Relaxed surfaces of SnIn2Se4 (P-3m1)

Miller indices refer to the conventional cell with roughly a = 4.1 Å, c = 14.4 Å. A slab's termination, or an adsorbate's site, needn't be the most stable one. Unless it was free, the lattice is the bulk crystal's, which may come from another functional.

A (0001) slab (2 In, 4 Se and 1 Sn atoms), relaxed in r2SCAN:
7
Lattice="4.18 0 0 -2.09 3.62 0 0 0 25.082" pbc="T T F"
Se 2.09 1.207 7.168
In 0 2.413 8.318
Se 0 2.413 10.84
Sn 0 0 12.541
Se 2.09 1.207 14.242
In 2.09 1.207 16.764
Se 0 2.413 17.914
